Relaxed structures from a DFT study of these cases:
- H2O adsorbed on a full inhibitor layer of trimethoxy(propyl)silane (bound by Si(nPr)(OMe)3 → SiC5H13O2* + CH2O* + ½ H2; 2.0 per nm²) on bare W(110)
- the reaction C5H13O2Si* + H2O → C5H14O2Si + OH* at a full inhibitor layer of trimethoxy(propyl)silane (bound by Si(nPr)(OMe)3 → SiC5H13O2* + CH2O* + ½ H2; 2.0 per nm²) on bare W(110)
- the reaction C5H13O2Si* + H2O → C5H14O3Si + H* at a full inhibitor layer of trimethoxy(propyl)silane (bound by Si(nPr)(OMe)3 → SiC5H13O2* + CH2O* + ½ H2; 2.0 per nm²) on bare W(110)

They can include metastable forms and reference structures, such as a clean host or a free molecule. Learned potentials proposed many of the starting structures, and made any amorphous part.

A slab (C18H47O10Si3W84), relaxed in r2SCAN+rVV10 with the first 42 atoms held:
162
Lattice="12.9382 0 0 -5.9863 11.47 0 0 0 30" pbc="T T F"
W 3.862 0.273 6
W 11.586 0.819 6
W 6.373 1.365 6
W 1.159 1.912 6
W 8.883 2.458 6
W 3.669 3.004 6
W -1.545 3.55 6
W 6.179 4.096 6
W 0.965 4.643 6
W 8.69 5.189 6
W 3.476 5.735 6
W -1.738 6.281 6
W 5.986 6.827 6
W 0.772 7.374 6
W 8.497 7.92 6
W 3.283 8.466 6
W -1.931 9.012 6
W 5.793 9.558 6
W 0.579 10.104 6
W -4.635 10.651 6
W 3.09 11.197 6
W 0 0 8.235
W 7.724 0.546 8.235
W 2.51 1.092 8.235
W 10.235 1.639 8.235
W 5.021 2.185 8.235
W -0.193 2.731 8.235
W 7.531 3.277 8.235
W 2.317 3.823 8.235
W 10.042 4.37 8.235
W 4.828 4.916 8.235
W -0.386 5.462 8.235
W 7.338 6.008 8.235
W 2.124 6.554 8.235
W -3.09 7.101 8.235
W 4.635 7.647 8.235
W -0.579 8.193 8.235
W 7.145 8.739 8.235
W 1.931 9.285 8.235
W -3.283 9.832 8.235
W 4.441 10.378 8.235
W -0.772 10.924 8.235
W 11.596 0.815 10.443
W -4.622 10.639 10.414
W 3.87 0.278 10.482
W 6.377 1.367 10.482
W 1.155 1.924 10.473
W 8.872 2.467 10.477
W 3.679 3.004 10.489
W -1.552 3.522 10.49
W 6.172 4.101 10.5
W 0.96 4.65 10.452
W 8.695 5.184 10.492
W 3.476 5.731 10.493
W -1.74 6.277 10.465
W 5.99 6.81 10.453
W 0.802 7.376 10.453
W 8.494 7.904 10.477
W 3.269 8.475 10.479
W -1.932 9.001 10.466
W 5.779 9.561 10.458
W 0.569 10.113 10.478
W 3.086 11.202 10.493
W 6.97 11.404 12.546
W 7.705 0.535 12.623
W 10.087 4.41 12.645
W -0.361 5.421 12.592
W 4.567 7.73 12.643
W -0.544 8.13 12.596
W 7.178 8.741 12.621
W -3.3 9.82 12.624
W 2.454 1.064 12.655
W 10.2 1.62 12.734
W 4.998 2.169 12.711
W -0.195 2.746 12.682
W 7.504 3.276 12.684
W 2.306 3.791 12.702
W 4.821 4.941 12.703
W 7.35 6.027 12.712
W 2.121 6.505 12.712
W -3.051 7.17 12.727
W 1.915 9.325 12.686
W 4.466 10.419 12.693
W -0.794 10.92 12.665
O 11.695 1.831 14.321
C -1.967 8.569 14.347
O -2.05 10.012 14.288
C 11.696 0.394 14.353
O 8.557 6.55 14.413
C 7.434 7.377 14.499
H 12.777 0.08 14.564
H -0.846 8.35 14.562
H 7.712 8.476 14.634
Si 3.442 8.026 14.83
O 2.464 1.035 14.864
O 4.683 2.328 14.898
Si 9.338 2.649 14.858
Si 2.97 2.705 14.88
O 10.038 4.229 14.868
O 2.263 9.285 14.892
O 7.698 3.096 14.953
O 4.718 5.144 14.955
H 3.8 5.494 15.024
H 5.288 5.923 15.049
O 2.378 6.628 14.996
H 11.161 0.025 15.23
H -2.459 8.199 15.253
H 6.802 7.107 15.354
H -4.329 10.718 15.432
H -1.768 5.8 15.491
H 0.404 6.902 15.545
H 6.288 1.321 15.639
H -0.951 4.218 15.574
H 4.762 0.404 15.687
C -1.899 4.744 15.736
H 1.004 10.661 15.712
C 5.219 1.387 15.831
H 5.883 9.264 15.84
C 1.951 0.196 15.887
H 7.684 4.935 15.916
C 1.308 6.418 15.919
H 0.485 8.985 15.928
C 1.349 9.65 15.923
C 7.239 3.942 16.017
H 6.159 3.991 15.95
H 1.126 5.344 15.976
H 9.12 0.004 16.354
H 1.083 0.661 16.366
H 2.72 0 16.64
H 10.837 1.829 16.643
C 9.762 2.034 16.601
C 4.236 8.076 16.567
C 2.582 3.09 16.717
H 4.734 7.11 16.732
C 5.257 9.201 16.739
H 1.498 3.275 16.754
H -2.218 4.641 16.777
H 4.725 10.154 16.793
H 5.043 1.743 16.852
H 1.576 6.81 16.904
H 1.85 9.615 16.893
H 7.531 3.502 16.974
H 3.226 5.147 16.987
C 8.978 0.818 17.072
H 7.905 1.037 17.055
H 2.723 2.151 17.268
H 9.598 2.864 17.3
H 3.479 8.135 17.363
H 4.39 3.964 17.503
C 3.317 4.183 17.489
H 6.716 8.119 17.919
C 6.138 9.047 17.971
H 6.845 9.876 18.067
H 10.444 0.152 18.528
C 9.373 0.364 18.473
H 2.852 10.93 18.778
C 2.802 4.328 18.916
H 1.739 4.584 18.918
H 5.539 9.01 18.884
H 9.157 1.144 19.207
H 2.912 3.393 19.472
H 3.337 5.109 19.462

A slab (C18H47O10Si3W84), relaxed in r2SCAN+rVV10 with the first 42 atoms held:
162
Lattice="12.9382 0 0 -5.9863 11.47 0 0 0 30" pbc="T T F"
W 3.862 0.273 6
W 11.586 0.819 6
W 6.373 1.365 6
W 1.159 1.912 6
W 8.883 2.458 6
W 3.669 3.004 6
W -1.545 3.55 6
W 6.179 4.096 6
W 0.965 4.643 6
W 8.69 5.189 6
W 3.476 5.735 6
W -1.738 6.281 6
W 5.986 6.827 6
W 0.772 7.374 6
W 8.497 7.92 6
W 3.283 8.466 6
W -1.931 9.012 6
W 5.793 9.558 6
W 0.579 10.104 6
W -4.635 10.651 6
W 3.09 11.197 6
W 0 0 8.235
W 7.724 0.546 8.235
W 2.51 1.092 8.235
W 10.235 1.639 8.235
W 5.021 2.185 8.235
W -0.193 2.731 8.235
W 7.531 3.277 8.235
W 2.317 3.823 8.235
W 10.042 4.37 8.235
W 4.828 4.916 8.235
W -0.386 5.462 8.235
W 7.338 6.008 8.235
W 2.124 6.554 8.235
W -3.09 7.101 8.235
W 4.635 7.647 8.235
W -0.579 8.193 8.235
W 7.145 8.739 8.235
W 1.931 9.285 8.235
W -3.283 9.832 8.235
W 4.441 10.378 8.235
W -0.772 10.924 8.235
W 11.593 0.813 10.446
W 5.991 6.811 10.448
W -4.622 10.639 10.412
W 3.869 0.277 10.481
W 6.375 1.366 10.487
W 1.154 1.922 10.471
W 8.868 2.467 10.481
W 3.68 3.005 10.488
W -1.554 3.52 10.491
W 6.174 4.104 10.503
W 0.961 4.651 10.452
W 8.699 5.184 10.491
W 3.475 5.732 10.483
W -1.738 6.275 10.466
W 0.802 7.378 10.453
W 8.497 7.905 10.474
W 3.269 8.473 10.481
W -1.931 9.001 10.467
W 5.777 9.561 10.457
W 0.569 10.115 10.48
W 3.084 11.201 10.496
W 6.973 11.401 12.543
W 7.699 0.535 12.634
W -0.367 5.419 12.588
W 4.575 7.714 12.636
W -0.541 8.136 12.595
W 7.179 8.741 12.615
W -3.299 9.821 12.624
W 2.459 1.057 12.654
W 10.189 1.623 12.739
W 4.989 2.174 12.698
W -0.197 2.739 12.68
W 7.505 3.281 12.682
W 2.309 3.79 12.694
W 10.086 4.408 12.655
W 4.826 4.954 12.706
W 7.365 6.027 12.699
W 2.113 6.498 12.716
W -3.047 7.17 12.73
W 1.927 9.319 12.692
W 4.469 10.415 12.697
W -0.795 10.922 12.674
C 11.7 0.366 14.348
O 11.7 1.805 14.309
O -2.051 10.01 14.291
O 8.544 6.563 14.417
C -1.962 8.567 14.352
C 7.417 7.39 14.482
H 12.781 0.053 14.564
H -0.841 8.356 14.567
H 7.697 8.49 14.624
Si 3.44 7.886 14.838
O 2.474 1.012 14.87
Si 9.342 2.648 14.875
Si 2.878 2.7 14.876
O 10.041 4.231 14.882
O 4.918 5.017 14.941
O 2.264 6.624 14.925
O 2.357 9.257 14.882
O 4.643 2.423 14.977
O 7.713 3.121 15.083
H 5.043 4.055 15.132
H 5.769 5.446 15.095
H 11.164 -0.001 15.227
H 6.76 7.125 15.319
H -2.454 8.195 15.257
H -4.315 10.696 15.444
H -1.807 5.817 15.537
H 0.298 6.849 15.517
H -0.946 4.256 15.576
H 4.755 0.462 15.657
H 1.082 10.618 15.711
H 6.246 1.43 15.762
C -1.906 4.753 15.756
C 1.951 0.179 15.895
C 5.166 1.445 15.894
H 7.605 5.044 15.864
H 1.062 5.295 15.888
C 1.222 6.373 15.855
H 0.577 8.935 15.912
H 5.815 9.193 15.876
C 1.436 9.607 15.914
C 7.438 4.008 16.17
H 1.073 0.643 16.355
H 3.12 11.464 16.361
H 6.416 3.846 16.514
H 10.901 1.718 16.565
C 9.842 1.99 16.59
C 4.231 7.899 16.563
H 2.712 0 16.659
C 2.455 3.115 16.694
H 1.377 3.329 16.711
H 3.239 5.132 16.743
H 4.782 6.956 16.665
H -2.211 4.618 16.797
H 1.502 6.743 16.845
C 5.18 9.082 16.763
H 4.592 10.003 16.818
H 4.908 1.728 16.92
H 1.936 9.568 16.885
H 8.101 3.797 17.011
C 9.013 0.812 17.081
H 7.949 1.078 17.084
H 2.573 2.206 17.297
H 9.781 2.803 17.323
C 3.217 4.249 17.38
H 3.478 7.882 17.363
H 4.267 3.956 17.502
H 6.68 8.07 17.954
C 6.051 8.963 18.007
H 6.709 9.829 18.123
H 10.479 0.095 18.51
C 9.415 0.341 18.473
C 2.641 4.603 18.745
H 1.598 4.921 18.652
H 2.87 10.924 18.785
H 5.44 8.884 18.911
H 9.236 1.125 19.213
H 3.198 5.415 19.22
H 2.658 3.742 19.418

A slab (C18H45O9Si3W84), relaxed in r2SCAN+rVV10 with the first 42 atoms held:
159
Lattice="12.9382 0 0 -5.9863 11.47 0 0 0 30" pbc="T T F"
W 3.862 0.273 6
W 11.586 0.819 6
W 6.373 1.365 6
W 1.159 1.912 6
W 8.883 2.458 6
W 3.669 3.004 6
W -1.545 3.55 6
W 6.179 4.096 6
W 0.965 4.643 6
W 8.69 5.189 6
W 3.476 5.735 6
W -1.738 6.281 6
W 5.986 6.827 6
W 0.772 7.374 6
W 8.497 7.92 6
W 3.283 8.466 6
W -1.931 9.012 6
W 5.793 9.558 6
W 0.579 10.104 6
W -4.635 10.651 6
W 3.09 11.197 6
W 0 0 8.235
W 7.724 0.546 8.235
W 2.51 1.092 8.235
W 10.235 1.639 8.235
W 5.021 2.185 8.235
W -0.193 2.731 8.235
W 7.531 3.277 8.235
W 2.317 3.823 8.235
W 10.042 4.37 8.235
W 4.828 4.916 8.235
W -0.386 5.462 8.235
W 7.338 6.008 8.235
W 2.124 6.554 8.235
W -3.09 7.101 8.235
W 4.635 7.647 8.235
W -0.579 8.193 8.235
W 7.145 8.739 8.235
W 1.931 9.285 8.235
W -3.283 9.832 8.235
W 4.441 10.378 8.235
W -0.772 10.924 8.235
W 11.593 0.814 10.449
W -4.622 10.645 10.418
W 3.868 0.278 10.483
W 6.376 1.365 10.478
W 1.152 1.925 10.478
W 8.872 2.465 10.472
W 3.672 2.994 10.477
W -1.552 3.52 10.493
W 6.17 4.103 10.489
W 0.96 4.652 10.454
W 8.695 5.187 10.49
W 3.486 5.734 10.493
W -1.74 6.276 10.462
W 5.991 6.824 10.45
W 0.806 7.377 10.453
W 8.497 7.908 10.475
W 3.274 8.468 10.496
W -1.931 9.005 10.463
W 5.773 9.557 10.468
W 0.571 10.113 10.475
W 3.085 11.197 10.494
W 7.707 0.528 12.621
W 10.089 4.412 12.645
W 4.807 4.955 12.639
W -0.368 5.42 12.589
W -0.546 8.134 12.582
W 7.18 8.743 12.617
W -3.297 9.83 12.631
W 6.977 11.41 12.559
W 2.456 1.073 12.674
W 10.199 1.616 12.735
W 5.002 2.171 12.697
W -0.2 2.742 12.693
W 7.496 3.284 12.657
W 2.322 3.807 12.696
W 7.324 6.025 12.703
W 2.118 6.51 12.74
W -3.052 7.172 12.717
W 4.572 7.694 12.711
W 1.923 9.322 12.698
W 4.472 10.41 12.697
W -0.793 10.926 12.664
O 11.661 1.816 14.334
C -1.97 8.572 14.34
O -2.049 10.016 14.293
C 11.675 0.378 14.36
O 8.563 6.548 14.381
C 7.446 7.386 14.462
H -0.852 8.348 14.549
H 12.765 0.075 14.565
H 7.735 8.476 14.62
Si 9.244 2.652 14.834
Si 3.052 2.769 14.847
O 2.556 1.088 14.879
O 4.766 2.383 14.884
O 7.615 3.173 14.892
O 9.991 4.208 14.858
O 2.231 6.655 14.935
Si 3.404 7.945 14.928
O 2.246 9.271 14.867
H -2.464 8.195 15.244
H 5.169 11.467 15.244
H 6.768 7.074 15.252
H 6.196 4.516 15.485
H 0.244 6.734 15.497
H 0.757 10.497 15.528
H -4.329 10.841 15.525
H 6.335 1.299 15.594
H -1.879 5.786 15.565
H 4.763 0.465 15.69
H -1.036 4.217 15.651
C 5.276 1.422 15.812
C -1.998 4.724 15.782
H 1.081 5.197 15.759
C 1.186 6.28 15.82
C 1.259 9.585 15.85
C 1.935 0.35 15.92
C 7.139 4.118 15.859
H 0.519 8.788 15.926
H 6.16 9.291 15.926
H 7.859 4.931 15.977
H 1.041 0.869 16.284
H 3.234 11.404 16.261
H 3.563 5.253 16.47
C 9.612 2.028 16.581
H 2.635 0.213 16.749
H 10.701 1.959 16.685
C 2.755 3.256 16.664
H 5.143 1.794 16.834
H 1.694 3.502 16.794
H 6.977 3.602 16.809
H -2.362 4.592 16.804
H 1.422 6.585 16.842
H 5.675 6.9 16.793
C 3.873 8.108 16.783
H 1.731 9.734 16.821
H 7.876 0.806 16.945
C 8.965 0.711 16.99
C 6.222 8.994 16.977
H 4.68 4.088 17.124
H 3.642 9.142 17.065
C 3.633 4.404 17.158
H 7.266 8.768 17.207
H 2.928 2.378 17.299
H 9.296 2.817 17.278
H 3.161 7.49 17.343
C 5.296 7.816 17.259
H 5.922 9.857 17.58
H 5.294 7.619 18.337
C 9.371 0.273 18.392
H 10.455 0.147 18.461
C 3.297 4.843 18.578
H 2.266 5.2 18.647
H 2.92 10.796 18.68
H 3.956 5.644 18.922
H 9.082 1.024 19.132
H 3.397 4.006 19.275

A slab (C18H45O9Si3W84), relaxed in r2SCAN+rVV10 with the first 42 atoms held:
159
Lattice="12.9382 0 0 -5.9863 11.47 0 0 0 30" pbc="T T F"
W 3.862 0.273 6
W 11.586 0.819 6
W 6.373 1.365 6
W 1.159 1.912 6
W 8.883 2.458 6
W 3.669 3.004 6
W -1.545 3.55 6
W 6.179 4.096 6
W 0.965 4.643 6
W 8.69 5.189 6
W 3.476 5.735 6
W -1.738 6.281 6
W 5.986 6.827 6
W 0.772 7.374 6
W 8.497 7.92 6
W 3.283 8.466 6
W -1.931 9.012 6
W 5.793 9.558 6
W 0.579 10.104 6
W -4.635 10.651 6
W 3.09 11.197 6
W 0 0 8.235
W 7.724 0.546 8.235
W 2.51 1.092 8.235
W 10.235 1.639 8.235
W 5.021 2.185 8.235
W -0.193 2.731 8.235
W 7.531 3.277 8.235
W 2.317 3.823 8.235
W 10.042 4.37 8.235
W 4.828 4.916 8.235
W -0.386 5.462 8.235
W 7.338 6.008 8.235
W 2.124 6.554 8.235
W -3.09 7.101 8.235
W 4.635 7.647 8.235
W -0.579 8.193 8.235
W 7.145 8.739 8.235
W 1.931 9.285 8.235
W -3.283 9.832 8.235
W 4.441 10.378 8.235
W -0.772 10.924 8.235
W 5.995 6.821 10.441
W -4.622 10.643 10.418
W 3.869 0.277 10.484
W 11.592 0.816 10.451
W 6.377 1.364 10.48
W 1.152 1.924 10.477
W 8.873 2.466 10.475
W 3.672 2.993 10.476
W -1.552 3.52 10.492
W 6.171 4.103 10.49
W 0.96 4.651 10.454
W 8.694 5.188 10.492
W 3.483 5.73 10.487
W -1.741 6.278 10.465
W 0.804 7.376 10.455
W 8.497 7.907 10.479
W 3.271 8.47 10.486
W -1.93 9.003 10.468
W 5.776 9.561 10.463
W 0.571 10.112 10.479
W 3.087 11.2 10.497
W 7.709 0.527 12.626
W 10.085 4.416 12.644
W 4.807 4.947 12.637
W -0.367 5.42 12.592
W -0.54 8.131 12.594
W 7.175 8.745 12.622
W -3.3 9.829 12.631
W 6.975 11.407 12.56
W 2.457 1.069 12.669
W 10.196 1.623 12.743
W 5.005 2.172 12.697
W -0.199 2.744 12.691
W 7.495 3.285 12.663
W 2.324 3.801 12.698
W 7.324 6.035 12.715
W 2.115 6.501 12.734
W -3.058 7.174 12.727
W 4.585 7.685 12.654
W 1.935 9.318 12.696
W 4.472 10.41 12.696
W -0.789 10.922 12.668
O 11.671 1.828 14.333
C -1.964 8.569 14.347
O -2.049 10.013 14.29
C 11.681 0.391 14.362
O 8.537 6.558 14.405
C 7.416 7.393 14.491
H 12.766 0.083 14.572
H -0.844 8.353 14.565
H 7.699 8.485 14.65
Si 3.047 2.746 14.848
Si 9.258 2.68 14.843
Si 3.455 7.882 14.846
O 2.554 1.064 14.87
O 4.763 2.368 14.887
O 7.623 3.184 14.896
O 9.996 4.241 14.856
O 2.255 6.642 14.938
O 2.385 9.263 14.887
H 11.15 0.016 15.24
H 6.736 7.081 15.285
H -2.461 8.199 15.251
H 6.181 4.495 15.508
H -4.323 10.81 15.507
H 6.344 1.302 15.598
H -1.002 4.281 15.576
H -1.885 5.829 15.56
H 0.296 6.798 15.573
H 4.788 0.439 15.67
H 1.065 10.579 15.721
C 5.281 1.404 15.808
C -1.97 4.76 15.756
C 1.955 0.31 15.912
C 7.136 4.114 15.871
H 1.114 5.262 15.905
C 1.241 6.345 15.885
H 0.62 8.88 15.922
H 5.814 9.234 15.864
C 1.454 9.582 15.922
H 7.842 4.938 15.99
H 9.154 0.026 16.323
H 1.072 0.828 16.306
H 3.503 5.21 16.47
C 9.635 2.098 16.603
H 4.865 6.967 16.614
C 4.276 7.891 16.554
H 2.674 0.155 16.722
H 10.722 1.997 16.691
C 2.728 3.21 16.664
H 5.132 1.763 16.832
H 1.66 3.438 16.776
H 6.994 3.587 16.819
H -2.289 4.595 16.788
C 5.195 9.096 16.759
H 4.584 10.001 16.836
H 1.531 6.711 16.873
H 1.959 9.561 16.891
C 8.955 0.814 17.056
H 7.869 0.949 17.054
H 4.629 4.077 17.159
C 3.576 4.374 17.17
H 2.905 2.333 17.299
H 9.355 2.917 17.28
H 3.545 7.829 17.372
H 6.735 8.103 17.911
C 6.087 8.98 17.987
H 6.728 9.859 18.105
C 9.401 0.37 18.444
H 10.484 0.224 18.477
C 3.201 4.827 18.575
H 2.155 5.14 18.619
H 2.944 10.9 18.745
H 3.819 5.665 18.908
H 5.493 8.874 18.899
H 9.148 1.124 19.193
H 3.325 4.012 19.294

A slab (C13H33O7Si2W84), relaxed in r2SCAN+rVV10 with the first 42 atoms held:
139
Lattice="12.9382 0 0 -5.9863 11.47 0 0 0 30" pbc="T T F"
W 3.862 0.273 6
W 11.586 0.819 6
W 6.373 1.365 6
W 1.159 1.912 6
W 8.883 2.458 6
W 3.669 3.004 6
W -1.545 3.55 6
W 6.179 4.096 6
W 0.965 4.643 6
W 8.69 5.189 6
W 3.476 5.735 6
W -1.738 6.281 6
W 5.986 6.827 6
W 0.772 7.374 6
W 8.497 7.92 6
W 3.283 8.466 6
W -1.931 9.012 6
W 5.793 9.558 6
W 0.579 10.104 6
W -4.635 10.651 6
W 3.09 11.197 6
W 0 0 8.235
W 7.724 0.546 8.235
W 2.51 1.092 8.235
W 10.235 1.639 8.235
W 5.021 2.185 8.235
W -0.193 2.731 8.235
W 7.531 3.277 8.235
W 2.317 3.823 8.235
W 10.042 4.37 8.235
W 4.828 4.916 8.235
W -0.386 5.462 8.235
W 7.338 6.008 8.235
W 2.124 6.554 8.235
W -3.09 7.101 8.235
W 4.635 7.647 8.235
W -0.579 8.193 8.235
W 7.145 8.739 8.235
W 1.931 9.285 8.235
W -3.283 9.832 8.235
W 4.441 10.378 8.235
W -0.772 10.924 8.235
W 11.592 0.819 10.449
W 0.949 4.642 10.443
W 0.795 7.367 10.445
W -4.619 10.643 10.421
W 3.869 0.274 10.49
W 6.376 1.364 10.484
W 1.152 1.921 10.479
W 8.866 2.468 10.478
W 3.672 2.991 10.473
W -1.556 3.525 10.496
W 6.173 4.104 10.49
W 8.691 5.189 10.497
W 3.477 5.726 10.475
W -1.741 6.281 10.476
W 5.978 6.832 10.467
W 8.498 7.907 10.484
W 3.291 8.48 10.474
W -1.928 9 10.48
W 5.785 9.572 10.453
W 0.579 10.106 10.489
W 3.09 11.209 10.491
W 7.721 0.499 12.646
W 4.792 4.942 12.649
W -0.346 5.404 12.602
W 2.127 6.544 12.638
W 4.596 7.688 12.618
W -0.509 8.115 12.628
W 7.172 8.736 12.627
W 1.961 9.306 12.636
W -3.306 9.834 12.635
W 6.974 11.403 12.556
W 2.449 1.08 12.682
W 10.202 1.619 12.717
W 4.998 2.174 12.692
W -0.208 2.732 12.698
W 7.485 3.29 12.665
W 2.294 3.816 12.674
W 10.089 4.412 12.659
W 7.343 6.036 12.727
W -3.041 7.169 12.739
W 4.452 10.398 12.692
W -0.776 10.913 12.68
H 3.892 6.347 13.75
C 11.658 0.342 14.344
O 11.64 1.784 14.328
O -2.045 10.002 14.279
O 8.529 6.558 14.42
C -1.923 8.559 14.365
C 7.403 7.393 14.503
H 12.738 0.039 14.573
H -0.821 8.365 14.643
H 7.681 8.485 14.664
Si 9.206 2.623 14.822
Si 3.074 2.804 14.801
O 2.562 1.141 14.91
O 4.772 2.39 14.884
O 7.589 3.172 14.886
O 9.984 4.157 14.882
H -2.467 8.189 15.239
H 5.122 11.42 15.206
H 6.718 7.08 15.294
H 6.313 1.263 15.603
H -1.006 4.225 15.595
H 6.143 4.447 15.565
H 4.727 0.465 15.683
H -1.952 5.73 15.71
H -4.279 10.942 15.713
C 5.257 1.41 15.813
C -1.993 4.645 15.818
H 2.336 5.549 15.808
H 2.909 11.348 15.83
C 7.119 4.086 15.887
C 1.865 0.519 15.977
H 7.815 4.922 15.981
H 0.9 1.007 16.152
H 3.962 5.261 16.362
C 9.536 1.841 16.507
C 2.659 3.538 16.492
H 10.623 1.75 16.601
C 2.912 5.042 16.591
C 8.877 0.478 16.749
H 1.594 3.338 16.674
H 5.122 1.784 16.833
H 7.027 3.55 16.835
H 10.639 4.381 16.832
H 2.466 0.577 16.889
H 7.817 0.62 16.982
H 9.231 2.548 17.289
H 3.21 3.007 17.282
H 4.607 10.977 17.645
C 3.555 11.167 17.876
C 2.552 5.621 17.953
H 2.725 6.699 17.986
H 3.07 10.202 18.034
H 1.497 5.444 18.181
H 3.141 5.159 18.749
H 9.507 0.254 18.816

A slab (C18H47O10Si3W84), relaxed in r2SCAN+rVV10 with the first 42 atoms held:
162
Lattice="12.9382 0 0 -5.9863 11.47 0 0 0 30" pbc="T T F"
W 3.862 0.273 6
W 11.586 0.819 6
W 6.373 1.365 6
W 1.159 1.912 6
W 8.883 2.458 6
W 3.669 3.004 6
W -1.545 3.55 6
W 6.179 4.096 6
W 0.965 4.643 6
W 8.69 5.189 6
W 3.476 5.735 6
W -1.738 6.281 6
W 5.986 6.827 6
W 0.772 7.374 6
W 8.497 7.92 6
W 3.283 8.466 6
W -1.931 9.012 6
W 5.793 9.558 6
W 0.579 10.104 6
W -4.635 10.651 6
W 3.09 11.197 6
W 0 0 8.235
W 7.724 0.546 8.235
W 2.51 1.092 8.235
W 10.235 1.639 8.235
W 5.021 2.185 8.235
W -0.193 2.731 8.235
W 7.531 3.277 8.235
W 2.317 3.823 8.235
W 10.042 4.37 8.235
W 4.828 4.916 8.235
W -0.386 5.462 8.235
W 7.338 6.008 8.235
W 2.124 6.554 8.235
W -3.09 7.101 8.235
W 4.635 7.647 8.235
W -0.579 8.193 8.235
W 7.145 8.739 8.235
W 1.931 9.285 8.235
W -3.283 9.832 8.235
W 4.441 10.378 8.235
W -0.772 10.924 8.235
W 11.594 0.815 10.441
W 5.992 6.81 10.446
W -4.62 10.64 10.412
W 3.868 0.277 10.481
W 6.374 1.368 10.487
W 1.154 1.923 10.473
W 8.869 2.468 10.476
W 3.681 3.006 10.491
W -1.552 3.522 10.494
W 6.174 4.104 10.5
W 0.96 4.649 10.456
W 8.699 5.183 10.494
W 3.475 5.732 10.49
W -1.738 6.277 10.469
W 0.803 7.376 10.455
W 8.497 7.904 10.476
W 3.268 8.472 10.476
W -1.93 9 10.469
W 5.78 9.561 10.455
W 0.567 10.114 10.479
W 3.082 11.2 10.49
W 6.969 11.406 12.542
W 7.699 0.536 12.627
W -0.36 5.424 12.596
W 4.577 7.721 12.627
W -0.541 8.133 12.603
W 7.181 8.739 12.616
W -3.301 9.818 12.622
W 2.456 1.057 12.652
W 10.196 1.617 12.719
W 4.986 2.18 12.702
W -0.205 2.74 12.694
W 7.506 3.278 12.683
W 2.3 3.789 12.7
W 10.095 4.407 12.651
W 4.837 4.961 12.709
W 7.36 6.026 12.704
W 2.129 6.505 12.721
W -3.048 7.168 12.738
W 1.918 9.316 12.686
W 4.465 10.413 12.682
W -0.797 10.927 12.673
C 11.667 0.371 14.327
O 11.644 1.811 14.339
O -2.055 10.016 14.289
O 8.537 6.55 14.413
C -1.959 8.575 14.357
C 7.404 7.375 14.484
H 12.744 0.067 14.568
H -0.838 8.373 14.58
H 7.674 8.467 14.654
Si 3.497 7.984 14.833
O 2.462 0.991 14.873
Si 9.321 2.595 14.861
Si 2.849 2.677 14.877
O 10.052 4.156 14.88
O 4.808 5.086 14.947
O 2.334 9.27 14.864
O 4.616 2.43 14.997
O 7.7 3.149 14.971
O 2.397 6.628 15.009
H 3.869 5.334 15.072
H 4.885 4.137 15.197
H 5.116 11.435 15.167
H 6.71 7.058 15.266
H -2.457 8.205 15.26
H -4.326 10.668 15.429
H 6.906 4.966 15.533
H -1.884 5.796 15.547
H 0.504 7.24 15.586
H 4.787 0.465 15.655
H -0.989 4.262 15.696
H 1.576 10.98 15.681
H 6.233 1.49 15.83
C -1.97 4.737 15.796
C 1.938 0.148 15.889
C 5.148 1.462 15.918
H 0.919 5.546 15.91
C 1.299 6.569 15.919
H 5.825 9.406 15.879
C 1.628 9.913 15.914
C 7.361 4.097 15.992
H 0.607 9.527 15.974
H 1.058 0.606 16.353
H 9.106 0.828 16.514
H 8.249 4.423 16.535
C 9.55 1.83 16.595
H 4.896 7.14 16.647
C 4.294 8.054 16.558
C 2.388 3.1 16.69
H 1.317 3.346 16.672
H 6.659 3.628 16.688
H -3.288 11.434 16.653
H 11.565 1.046 16.789
H -2.344 4.626 16.818
C 5.188 9.278 16.763
H 4.562 10.178 16.812
H 4.841 1.717 16.938
H 3.127 5.134 16.901
H 1.627 6.841 16.926
H 2.147 9.759 16.864
H 8.855 2.38 17.245
C 10.888 1.705 17.335
H 2.459 2.178 17.281
H 11.397 2.67 17.379
C 3.149 4.189 17.446
H 3.547 7.995 17.361
H 4.209 3.918 17.521
H 6.733 8.342 17.953
C 6.062 9.204 18.009
H 6.675 10.102 18.123
H 10.214 0.192 18.739
C 10.7 1.171 18.751
C 2.591 4.426 18.845
H 1.543 4.733 18.791
H 5.457 9.094 18.913
H 11.656 1.062 19.27
H 10.072 1.843 19.343
H 2.634 3.514 19.445
H 3.144 5.206 19.373
